Relaxed crystal structures

NbSe5 (Cmcm), relaxed in r2SCAN:
{"group": "Cmcm", "cell": {"a": 3.535, "b": 14.175, "c": 12.564}, "sites": [["Nb", "4c", 0, 0.1976, 0.25], ["Se", "4c", 0, 0.8346, 0.25], ["Se", "8f", 0, 0.2876, 0.0634], ["Se", "8f", 0, 0.42, 0.6581]]}
